Relaxed structures from a DFT study of CHF3 adsorbed on bare W(110)

They can include metastable forms and reference structures, such as a clean host or a free molecule. Learned potentials proposed many of the starting structures, and made any amorphous part.

A slab (CF3HW64), relaxed in r2SCAN+rVV10 with the first 32 atoms held:
69
Lattice="10.9511 0 0 -3.6504 10.3248 0 0 0 24" pbc="T T F"
W 0.913 1.291 5
W 3.65 1.291 5
W 6.388 1.291 5
W 9.126 1.291 5
W 0 3.872 5
W 2.738 3.872 5
W 5.476 3.872 5
W 8.213 3.872 5
W -0.913 6.453 5
W 1.825 6.453 5
W 4.563 6.453 5
W 7.301 6.453 5
W -1.825 9.034 5
W 0.913 9.034 5
W 3.65 9.034 5
W 6.388 9.034 5
W 0 0 7.235
W 2.738 0 7.235
W 5.476 0 7.235
W 8.213 0 7.235
W -0.913 2.581 7.235
W 1.825 2.581 7.235
W 4.563 2.581 7.235
W 7.301 2.581 7.235
W -1.825 5.162 7.235
W 0.913 5.162 7.235
W 3.65 5.162 7.235
W 6.388 5.162 7.235
W -2.738 7.744 7.235
W 0 7.744 7.235
W 2.738 7.744 7.235
W 5.476 7.744 7.235
W 0.914 1.292 9.479
W 3.651 1.29 9.478
W 6.389 1.29 9.477
W 9.126 1.291 9.479
W -0.001 3.872 9.477
W 2.739 3.874 9.481
W 5.474 3.873 9.479
W 8.214 3.871 9.476
W -0.913 6.453 9.477
W 1.827 6.451 9.478
W 4.561 6.45 9.48
W 7.301 6.452 9.478
W -1.825 9.034 9.48
W 0.912 9.034 9.477
W 3.65 9.035 9.477
W 6.388 9.034 9.478
W 8.212 0 11.643
W 1.821 2.576 11.637
W 4.563 2.572 11.631
W 7.3 2.58 11.64
W 10.036 2.579 11.641
W -1.823 5.162 11.64
W 0.906 5.161 11.634
W 6.397 5.166 11.636
W -2.736 7.745 11.643
W 0.002 7.744 11.642
W 2.74 7.752 11.633
W 5.479 7.751 11.633
W -0.914 10.322 11.642
W 1.825 10.323 11.642
W 7.299 10.323 11.645
W 3.649 5.164 11.668
F 3.673 5.081 14.411
H 4.596 6.831 14.77
F 5.758 5.213 15.022
C 4.568 5.805 15.142
F 4.183 5.746 16.411

A slab (CF3HW64), relaxed in r2SCAN+rVV10 with the first 32 atoms held:
69
Lattice="10.9511 0 0 -3.6504 10.3248 0 0 0 24" pbc="T T F"
W 0.913 1.291 5
W 3.65 1.291 5
W 6.388 1.291 5
W 9.126 1.291 5
W 0 3.872 5
W 2.738 3.872 5
W 5.476 3.872 5
W 8.213 3.872 5
W -0.913 6.453 5
W 1.825 6.453 5
W 4.563 6.453 5
W 7.301 6.453 5
W -1.825 9.034 5
W 0.913 9.034 5
W 3.65 9.034 5
W 6.388 9.034 5
W 0 0 7.235
W 2.738 0 7.235
W 5.476 0 7.235
W 8.213 0 7.235
W -0.913 2.581 7.235
W 1.825 2.581 7.235
W 4.563 2.581 7.235
W 7.301 2.581 7.235
W -1.825 5.162 7.235
W 0.913 5.162 7.235
W 3.65 5.162 7.235
W 6.388 5.162 7.235
W -2.738 7.744 7.235
W 0 7.744 7.235
W 2.738 7.744 7.235
W 5.476 7.744 7.235
W 0.914 1.292 9.48
W 3.651 1.29 9.478
W 6.389 1.291 9.476
W 9.126 1.29 9.479
W -0.002 3.871 9.475
W 2.739 3.874 9.481
W 5.474 3.873 9.479
W 8.213 3.871 9.477
W -0.914 6.454 9.476
W 1.828 6.452 9.477
W 4.562 6.451 9.482
W 7.301 6.453 9.478
W -1.825 9.034 9.48
W 0.912 9.034 9.477
W 3.651 9.035 9.477
W 6.387 9.033 9.48
W 0 0.001 11.645
W 8.214 0.002 11.64
W -0.913 2.583 11.641
W 1.822 2.578 11.641
W 4.564 2.572 11.631
W 7.301 2.582 11.641
W -1.824 5.164 11.643
W 0.904 5.159 11.626
W 6.397 5.165 11.633
W -2.736 7.745 11.642
W 0 7.741 11.643
W 5.479 7.748 11.639
W 2.736 7.75 11.633
W -0.913 10.322 11.642
W 1.825 10.323 11.641
W 3.648 5.162 11.671
F 3.706 5.17 14.395
H 1.724 5.051 14.726
F 2.748 3.396 15.219
C 2.67 4.725 15.165
F 2.845 5.22 16.385

A slab (CF3HW64), relaxed in r2SCAN+rVV10 with the first 32 atoms held:
69
Lattice="10.9511 0 0 -3.6504 10.3248 0 0 0 24" pbc="T T F"
W 0.913 1.291 5
W 3.65 1.291 5
W 6.388 1.291 5
W 9.126 1.291 5
W 0 3.872 5
W 2.738 3.872 5
W 5.476 3.872 5
W 8.213 3.872 5
W -0.913 6.453 5
W 1.825 6.453 5
W 4.563 6.453 5
W 7.301 6.453 5
W -1.825 9.034 5
W 0.913 9.034 5
W 3.65 9.034 5
W 6.388 9.034 5
W 0 0 7.235
W 2.738 0 7.235
W 5.476 0 7.235
W 8.213 0 7.235
W -0.913 2.581 7.235
W 1.825 2.581 7.235
W 4.563 2.581 7.235
W 7.301 2.581 7.235
W -1.825 5.162 7.235
W 0.913 5.162 7.235
W 3.65 5.162 7.235
W 6.388 5.162 7.235
W -2.738 7.744 7.235
W 0 7.744 7.235
W 2.738 7.744 7.235
W 5.476 7.744 7.235
W 0.914 1.292 9.479
W 3.651 1.29 9.477
W 6.389 1.291 9.477
W 9.126 1.29 9.48
W 0 3.872 9.478
W 2.739 3.873 9.481
W 5.473 3.873 9.478
W 8.214 3.871 9.477
W -0.913 6.454 9.476
W 1.828 6.452 9.479
W 4.561 6.45 9.48
W 7.302 6.453 9.476
W -1.825 9.035 9.478
W 0.912 9.034 9.476
W 3.649 9.034 9.479
W 6.388 9.034 9.478
W 5.475 0.002 11.64
W 8.214 0.002 11.643
W 1.822 2.575 11.637
W 4.564 2.574 11.634
W 7.3 2.583 11.642
W 10.036 2.579 11.643
W 0.903 5.159 11.63
W 6.396 5.167 11.632
W 9.125 5.162 11.642
W -2.737 7.743 11.643
W -0.001 7.742 11.639
W 5.482 7.75 11.632
W 2.738 7.753 11.637
W -0.913 10.322 11.641
W 7.299 10.323 11.645
W 3.652 5.162 11.669
F 3.571 5.158 14.392
H 4.899 6.628 14.738
F 2.982 7.169 14.985
C 3.945 6.254 15.114
F 4.02 5.885 16.387

A slab (CF3HW64), relaxed in r2SCAN+rVV10 with the first 32 atoms held:
69
Lattice="10.9511 0 0 -3.6504 10.3248 0 0 0 24" pbc="T T F"
W 0.913 1.291 5
W 3.65 1.291 5
W 6.388 1.291 5
W 9.126 1.291 5
W 0 3.872 5
W 2.738 3.872 5
W 5.476 3.872 5
W 8.213 3.872 5
W -0.913 6.453 5
W 1.825 6.453 5
W 4.563 6.453 5
W 7.301 6.453 5
W -1.825 9.034 5
W 0.913 9.034 5
W 3.65 9.034 5
W 6.388 9.034 5
W 0 0 7.235
W 2.738 0 7.235
W 5.476 0 7.235
W 8.213 0 7.235
W -0.913 2.581 7.235
W 1.825 2.581 7.235
W 4.563 2.581 7.235
W 7.301 2.581 7.235
W -1.825 5.162 7.235
W 0.913 5.162 7.235
W 3.65 5.162 7.235
W 6.388 5.162 7.235
W -2.738 7.744 7.235
W 0 7.744 7.235
W 2.738 7.744 7.235
W 5.476 7.744 7.235
W 0.911 1.291 9.479
W 3.65 1.29 9.478
W 6.388 1.291 9.479
W 9.125 1.291 9.477
W 0 3.872 9.477
W 2.738 3.871 9.48
W 5.477 3.873 9.479
W 8.213 3.871 9.477
W -0.915 6.454 9.478
W 1.825 6.452 9.477
W 4.563 6.454 9.478
W 7.302 6.454 9.48
W -1.827 9.031 9.48
W 0.914 9.034 9.477
W 3.65 9.035 9.477
W 6.39 9.033 9.479
W 0 0.009 11.637
W 2.744 0.006 11.633
W 5.476 -0.001 11.643
W -0.913 2.584 11.64
W 1.826 2.583 11.643
W 4.562 2.579 11.645
W 7.3 2.579 11.641
W 0.912 5.164 11.642
W 3.648 5.16 11.642
W 6.385 5.157 11.637
W 9.127 5.156 11.634
W 0.007 7.748 11.633
W 2.737 7.743 11.642
W 5.467 7.74 11.631
W 4.562 10.324 11.64
W -2.736 7.743 11.666
F 8.123 7.752 14.432
H -1.5 9.219 14.788
F -3.419 9.769 15.001
C -2.461 8.85 15.15
F -2.406 8.491 16.427

A slab (CF3HW64), relaxed in rev-vdW-DF2 with the first 32 atoms held:
69
Lattice="10.9873 0 0 -3.6624 10.3589 0 0 0 24.0792" pbc="T T F"
W 0.916 1.295 5.016
W 3.662 1.295 5.016
W 6.409 1.295 5.016
W 9.156 1.295 5.016
W 0 3.885 5.016
W 2.747 3.885 5.016
W 5.494 3.885 5.016
W 8.24 3.885 5.016
W -0.916 6.474 5.016
W 1.831 6.474 5.016
W 4.578 6.474 5.016
W 7.325 6.474 5.016
W -1.831 9.064 5.016
W 0.916 9.064 5.016
W 3.662 9.064 5.016
W 6.409 9.064 5.016
W 0 0 7.259
W 2.747 0 7.259
W 5.494 0 7.259
W 8.24 0 7.259
W -0.916 2.59 7.259
W 1.831 2.59 7.259
W 4.578 2.59 7.259
W 7.325 2.59 7.259
W -1.831 5.179 7.259
W 0.916 5.179 7.259
W 3.662 5.179 7.259
W 6.409 5.179 7.259
W -2.747 7.77 7.259
W 0 7.77 7.259
W 2.747 7.77 7.259
W 5.494 7.77 7.259
W 0.916 1.296 9.505
W 3.663 1.295 9.505
W 6.41 1.295 9.505
W 9.156 1.295 9.505
W 0 3.884 9.505
W 2.747 3.885 9.506
W 5.494 3.885 9.505
W 8.241 3.884 9.505
W -0.916 6.474 9.505
W 1.831 6.474 9.504
W 4.577 6.473 9.505
W 7.325 6.474 9.505
W -1.831 9.064 9.506
W 0.915 9.064 9.505
W 3.662 9.065 9.504
W 6.409 9.064 9.504
W 2.746 -0.001 11.674
W 5.493 -0.001 11.674
W 8.24 -0.001 11.675
W -0.916 2.589 11.673
W 1.83 2.588 11.672
W 4.578 2.587 11.67
W 7.325 2.589 11.672
W -1.829 5.18 11.672
W 0.914 5.18 11.671
W 3.662 5.181 11.677
W 6.412 5.182 11.673
W -2.747 7.769 11.675
W 0.001 7.77 11.674
W 2.748 7.772 11.671
W 5.495 7.773 11.668
W 7.324 10.357 11.674
F 3.824 5.182 14.996
H 4.856 6.92 14.969
F 6 5.277 15.24
C 4.845 5.94 15.471
F 4.688 6.076 16.799

A slab (CF3HW64), relaxed in vdW-DF2 with the first 32 atoms held:
69
Lattice="11.2424 0 0 -3.7475 10.5994 0 0 0 24.6384" pbc="T T F"
W 0.937 1.325 5.133
W 3.747 1.325 5.133
W 6.558 1.325 5.133
W 9.369 1.325 5.133
W 0 3.975 5.133
W 2.811 3.975 5.133
W 5.622 3.975 5.133
W 8.431 3.975 5.133
W -0.937 6.625 5.133
W 1.873 6.625 5.133
W 4.684 6.625 5.133
W 7.495 6.625 5.133
W -1.874 9.274 5.133
W 0.937 9.274 5.133
W 3.747 9.274 5.133
W 6.558 9.274 5.133
W 0 0 7.427
W 2.811 0 7.427
W 5.622 0 7.427
W 8.431 0 7.427
W -0.937 2.65 7.427
W 1.873 2.65 7.427
W 4.684 2.65 7.427
W 7.495 2.65 7.427
W -1.874 5.299 7.427
W 0.937 5.299 7.427
W 3.747 5.299 7.427
W 6.558 5.299 7.427
W -2.811 7.95 7.427
W 0 7.95 7.427
W 2.811 7.95 7.427
W 5.622 7.95 7.427
W 0.938 1.326 9.73
W 3.748 1.325 9.73
W 6.559 1.325 9.73
W 9.369 1.325 9.729
W 0 3.975 9.729
W 2.811 3.975 9.73
W 5.622 3.975 9.73
W 8.432 3.974 9.729
W -0.937 6.625 9.73
W 1.873 6.625 9.729
W 4.683 6.623 9.729
W 7.495 6.624 9.73
W -1.874 9.274 9.73
W 0.937 9.275 9.73
W 3.747 9.275 9.729
W 6.558 9.275 9.729
W -0.937 2.649 11.949
W 1.873 2.649 11.948
W 4.684 2.648 11.947
W 7.495 2.649 11.948
W -1.872 5.3 11.948
W 0.936 5.3 11.948
W 3.747 5.301 11.949
W 6.561 5.302 11.949
W 0.001 7.95 11.95
W 2.812 7.951 11.949
W 5.622 7.953 11.945
W 1.873 10.598 11.95
W -2.811 7.95 11.951
W -0.938 10.598 11.95
W 4.684 10.598 11.951
W 7.494 10.598 11.95
F 4.019 5.244 15.517
H 5.08 6.969 15.489
F 6.236 5.307 15.569
C 5.099 5.977 15.936
F 5.064 6.053 17.296
